Relaxed surfaces of Mo3N (Amm2)

Miller indices refer to the conventional cell with roughly a = 7.3 Å, b = 3.0 Å, c = 4.7 Å. A slab's termination, or an adsorbate's site, needn't be the most stable one. Unless it was free, the lattice is the bulk crystal's, which may come from another functional.

A (100) slab (12 Mo and 4 N atoms), relaxed in r2SCAN:
16
Lattice="2.7836 0 0 -0.4972 5.076 0 0 0 29.2405" pbc="T T F"
N 1.258 0.915 7.678
Mo 2.076 4.959 8.677
Mo 1.079 2.457 8.788
Mo 1.882 1.2 10.949
Mo 0.252 3.761 10.988
Mo 1.156 2.531 13.209
Mo -0.465 5.068 13.21
N 1.364 0.861 14.633
N -0.277 3.399 14.607
Mo 1.175 2.53 16.031
Mo -0.485 5.069 16.032
Mo 1.893 1.223 18.252
Mo 0.242 3.738 18.291
Mo 2.222 4.995 20.452
Mo 0.932 2.421 20.563
N 2.401 3.453 21.562

A (100) slab (6 Mo and 2 N atoms), relaxed in r2SCAN with the first 3 atoms held:
8
Lattice="2.7836 0 0 -1.1432 2.538 0 0 0 27.8296" pbc="T T F"
Mo -1.102 2.512 13.209
N 1.476 0.845 14.62
Mo -1.102 2.512 16.031
N 1.467 0.851 7.61
Mo -1.031 2.466 8.643
Mo 0.929 1.199 10.97
Mo 0.996 1.155 18.304
Mo -0.941 2.408 20.409

A (011) slab (18 Mo and 6 N atoms), relaxed in r2SCAN with the first 10 atoms held:
24
Lattice="2.7836 0 0 0 7.3302 0 0 0 29.4538" pbc="T T F"
Mo 2.353 0 12.012
N 1.805 3.665 12.366
Mo 0.456 2.254 13.238
Mo 0.456 5.076 13.238
Mo 1.21 0 14.55
N 0.662 3.665 14.904
Mo 2.097 2.254 15.776
Mo 2.097 5.076 15.776
Mo 0.067 0 17.088
N 2.302 3.665 17.442
N 1.327 3.665 7.495
Mo 2.718 2.321 8.292
Mo 2.718 5.009 8.292
Mo 0.737 0 9.372
N 0.175 3.665 9.876
Mo 1.619 2.226 10.712
Mo 1.619 5.105 10.712
Mo 0.912 2.27 18.312
Mo 0.912 5.06 18.312
Mo 1.742 0 19.646
N 1.124 3.665 20.177
Mo 2.552 2.168 20.769
Mo 2.552 5.162 20.769
Mo 0.795 0 21.998

A (001) slab (21 Mo and 7 N atoms), relaxed in r2SCAN with the first 12 atoms held:
28
Lattice="3.0219 0 0 0 7.3302 0 0 0 29.3385" pbc="T T F"
Mo 1.511 0 12.045
Mo 0 2.254 11.966
Mo 0 5.076 11.966
N 1.511 3.665 12.697
Mo 1.511 2.254 14.303
Mo 1.511 5.076 14.303
Mo 0 0 14.383
N 0 3.665 15.035
Mo 0 2.254 16.641
Mo 0 5.076 16.641
Mo 1.511 0 16.721
N 1.511 3.665 17.373
Mo 1.511 0 7.457
Mo 0 2.122 7.504
Mo 0 5.208 7.504
N 1.511 3.665 7.757
Mo 1.511 2.289 9.593
Mo 1.511 5.041 9.593
Mo 0 0 9.717
N 0 3.665 10.373
Mo 0 0 19.036
Mo 1.511 2.266 19.005
Mo 1.511 5.064 19.005
N 0 3.665 19.758
Mo 1.511 0 21.137
Mo 0 2.33 21.373
Mo 0 5.001 21.373
N 1.511 3.665 22.014

A (111) slab (21 Mo and 7 N atoms), relaxed in r2SCAN with the first 12 atoms held:
28
Lattice="2.7836 0 0 1.1432 7.7572 0 0 0 30.2552" pbc="T T F"
N 2.948 2.91 12.087
Mo 1.6 1.291 12.449
Mo 3.496 6.489 12.951
Mo 1.6 3.958 13.372
N 1.805 2.079 14.485
Mo 0.456 0.461 14.847
Mo 2.353 5.659 15.349
Mo 3.24 3.127 15.77
N 0.662 1.249 16.883
Mo 3.24 7.388 17.245
Mo 1.21 4.828 17.748
Mo 2.097 2.297 18.169
N 2.5 4.547 7.473
Mo 1.11 3.065 7.829
Mo 1.77 0.447 8.19
Mo 1.047 5.744 8.469
N 1.335 3.652 9.76
Mo 2.756 2.088 10.05
Mo 1.886 7.324 10.519
Mo 2.797 4.814 10.938
N 2.283 0.403 19.288
Mo 2.063 6.566 19.649
Mo 2.873 3.987 20.168
Mo 0.961 1.464 20.594
N 2.228 7.297 21.726
Mo 3.618 5.664 21.97
Mo 1.844 3.146 22.504
Mo 2.468 0.679 22.848
